Relaxed point defects in HgCd4S5 (R3m)

Each is one defect in a periodic cell, named by the atoms that it adds and removes. Nearby atoms may have rearranged, and its site needn't be the most stable one. Unless it was free, the lattice is the bulk crystal's, which may come from another functional.

Au in place of one Hg atom (AuCd28Hg6S35, charge +3), relaxed in r2SCAN:
70
Lattice="-8.3297 -7.2137 0 2.0824 -10.8206 0 0 -2.4046 16.9828" pbc="T T T"
Hg -4.164 -14.454 0.013
Hg -4.038 -7.35 0.076
Hg -2.323 -3.824 0.109
Hg -5.935 -10.96 0.172
Hg -2.408 -11.197 0.261
Hg 0.025 -6.641 0.253
Au -7.479 -6.754 0.624
S -4.196 -14.321 2.536
S -6.326 -10.75 2.595
S -2.145 -10.71 2.625
S -0.03 -7.158 2.636
S -4.232 -7.116 2.56
S -2.123 -3.566 2.566
S -6.293 -17.952 2.719
Cd -0.101 -12.01 3.415
Cd -6.236 -15.498 3.509
Cd -4.24 -11.95 3.51
Cd -6.243 -8.364 3.508
Cd -2.171 -8.286 3.461
Cd -4.225 -4.716 3.46
Cd -0.065 -4.745 3.516
S -0.025 -11.98 5.923
S -6.275 -15.577 5.997
S -4.196 -11.982 5.994
S -6.27 -8.37 5.997
S -2.109 -8.377 5.954
S -4.191 -4.757 5.955
S -0.035 -4.749 6.002
Cd -4.18 -16.779 6.802
Cd -6.285 -13.175 6.821
Cd -2.095 -13.179 6.798
Cd -4.183 -9.574 6.807
Cd -0.032 -9.59 6.787
Cd -2.121 -5.978 6.788
Cd -0.038 -2.341 6.819
S -4.164 -16.783 9.328
S -6.278 -13.195 9.344
S -2.095 -13.187 9.33
S -4.206 -9.58 9.333
S -0.03 -9.61 9.322
S -2.108 -6.011 9.314
S -0.034 -2.358 9.352
Cd -6.24 -17.972 10.092
Cd -4.184 -14.381 10.106
Cd -6.28 -10.795 10.108
Cd -2.136 -10.78 10.105
Cd -4.188 -7.187 10.132
Cd -0.023 -7.207 10.094
Cd -2.108 -3.618 10.071
S -6.25 -17.983 12.689
S -4.2 -14.424 12.669
S -6.234 -10.825 12.679
S -2.124 -10.807 12.696
S -4.195 -7.216 12.694
S -0.035 -7.203 12.662
S -2.102 -3.65 12.663
Cd -0.006 -12.039 12.971
Cd -6.292 -15.574 13.446
Cd -2.138 -15.63 13.4
Cd -6.288 -8.437 13.383
Cd -2.1 -8.394 13.425
Cd 0.025 -4.805 13.378
Cd -4.179 -12.054 13.465
S -2.079 -15.664 15.983
S -6.239 -15.617 16.027
S -4.104 -12.061 16.04
S -2.062 -8.49 16.003
S -6.059 -8.377 15.973
S -0.172 -4.868 16.006
S 1.258 -13.83 16.364

Au in place of one Hg atom (AuCd28Hg6S35, charge +2, atomic moments summing to 0.7 μB), loosely relaxed in r2SCAN:
70
Lattice="-8.3297 -7.2137 0 2.0824 -10.8206 0 0 -2.4046 16.9828" pbc="T T T"
Hg -3.962 -7.287 0.004
Hg -4.279 -14.601 0.083
Hg -2.199 -3.572 0.089
Hg 0.108 -6.68 0.228
Hg -2.434 -11.233 0.262
S 1.228 -10.262 0.759
S -6.318 -10.8 2.472
S -4.233 -7.155 2.515
S -4.206 -14.367 2.58
S -2.159 -10.771 2.647
S -0.052 -7.158 2.634
S -2.133 -3.588 2.59
S 1.888 -10.706 2.664
Cd -6.263 -8.423 3.302
Cd -2.178 -8.333 3.413
Cd -4.227 -4.779 3.425
Cd -6.265 -15.469 3.525
Cd -0.153 -12.073 3.524
Cd -4.281 -11.97 3.462
Cd -0.035 -4.732 3.47
S -6.332 -8.365 5.832
S -2.134 -8.385 5.926
S -4.208 -4.773 5.938
S -6.302 -15.595 6.017
S -4.222 -11.987 5.967
S -0.061 -12.004 6.018
S -0.032 -4.761 5.972
Cd -4.249 -9.557 6.723
Cd -2.124 -5.981 6.749
Cd -4.193 -16.813 6.76
Cd -6.293 -13.185 6.821
Cd -2.156 -13.21 6.821
Cd -0.072 -9.589 6.801
Cd -0.027 -2.361 6.802
S -4.157 -16.805 9.29
S -6.266 -13.207 9.342
S -4.218 -9.575 9.261
S -0.032 -9.627 9.334
S -2.091 -6.012 9.278
S -0.018 -2.376 9.336
S -2.105 -13.199 9.352
Cd -6.228 -17.989 10.092
Cd -4.188 -14.415 10.128
Cd -6.26 -10.803 10.119
Cd -2.165 -10.773 10.098
Cd -4.168 -7.191 10.114
Cd -0.019 -7.217 10.093
Cd -2.099 -3.629 10.078
S 0.006 -7.224 12.635
S -6.193 -18.024 12.675
S -4.177 -14.445 12.68
S -6.203 -10.829 12.672
S -2.116 -10.787 12.683
S -4.113 -7.196 12.656
S -2.077 -3.645 12.664
Cd 0.006 -12.021 12.917
Cd -6.175 -8.421 13.427
Cd 0.043 -4.826 13.415
Cd -6.274 -15.618 13.471
Cd -2.105 -15.628 13.471
Cd -4.152 -12.07 13.501
Cd -2.046 -8.381 13.508
S -6.166 -15.659 16.025
S -2.149 -15.734 16.028
S -6.01 -8.413 15.982
S -0.055 -5.054 15.971
S -4.042 -12.066 16.062
S -1.998 -8.397 16.062
Au -7.534 -10.137 16.265
Hg -6.175 -13.199 16.892
